Relaxed crystal structures

U2CoAl4Ge2 (I4/mmm), relaxed in r2SCAN:
{"group": "I4/mmm", "cell": {"a": 4.157, "c": 19.574}, "sites": [["U", "4e", 0, 0, 0.1809], ["Co", "2a", 0, 0, 0], ["Al", "8g", 0, 0.5, 0.0653], ["Ge", "4e", 0, 0, 0.3373]]}

Co5Al4Si (P4/mmm), relaxed in r2SCAN:
{"group": "P4/mmm", "cell": {"a": 2.806, "c": 14.143}, "sites": [["Co", "1a", 0, 0, 0], ["Co", "2g", 0, 0, 0.202], ["Co", "2g", 0, 0, 0.4081], ["Al", "2h", 0.5, 0.5, 0.1015], ["Al", "2h", 0.5, 0.5, 0.3022], ["Si", "1d", 0.5, 0.5, 0.5]]}
